Relaxed point defects in Sc3CdN (Pm-3m)

Each is one defect in a periodic cell, named by the atoms that it adds and removes. Nearby atoms may have rearranged, and its site needn't be the most stable one. Unless it was free, the lattice is the bulk crystal's, which may come from another functional.

One N vacancy (Cd10N9Sc30), relaxed in r2SCAN:
49
Lattice="8.9089 -4.4545 0 4.4545 8.9089 0 0 4.4545 8.9089" pbc="T T T"
Cd 0.008 0.01 0.009
Cd 4.445 0.008 0.008
Cd 8.919 -0.008 0.007
Cd 4.446 4.444 0.009
Cd 8.909 4.454 0
N 6.679 -2.227 2.227
Sc 8.844 -2.23 2.227
Sc 6.682 0 2.227
Sc 4.519 2.23 2.227
N 6.684 2.227 2.227
Sc 8.906 2.237 2.228
N 11.136 2.23 2.225
Sc 2.224 4.52 2.227
Sc 6.691 4.457 2.227
Sc 11.127 4.452 2.227
Sc 4.454 6.682 2.227
N 6.682 6.679 2.229
Sc 8.912 6.672 2.227
Sc 6.685 8.844 2.227
Cd 4.444 0.008 4.448
Cd 8.919 -0.008 4.446
Cd 4.446 4.444 4.445
Cd 4.463 8.919 4.446
Sc 2.227 2.224 4.521
Sc 6.691 2.228 4.46
Sc 11.136 2.239 4.456
Cd 8.909 4.455 4.455
Sc 6.684 6.669 4.46
Sc 11.125 6.685 4.459
Sc 6.682 0.001 6.679
Sc 4.459 2.227 6.691
N 6.682 2.227 6.682
Sc 8.905 2.228 6.672
Sc 2.227 4.454 6.682
Sc 6.682 4.453 6.684
Sc 11.137 4.462 6.672
N 2.229 6.684 6.677
Sc 4.46 6.681 6.67
N 6.683 6.678 6.682
Sc 8.909 6.682 6.682
N 11.135 6.686 6.681
Sc 6.681 8.901 6.691
Sc 4.449 11.137 6.694
N 6.68 11.134 6.686
Sc 2.228 6.685 8.843
Sc 6.673 2.227 8.904
Sc 6.693 6.678 8.904
Sc 11.133 6.694 8.904
Sc 6.681 11.124 8.907
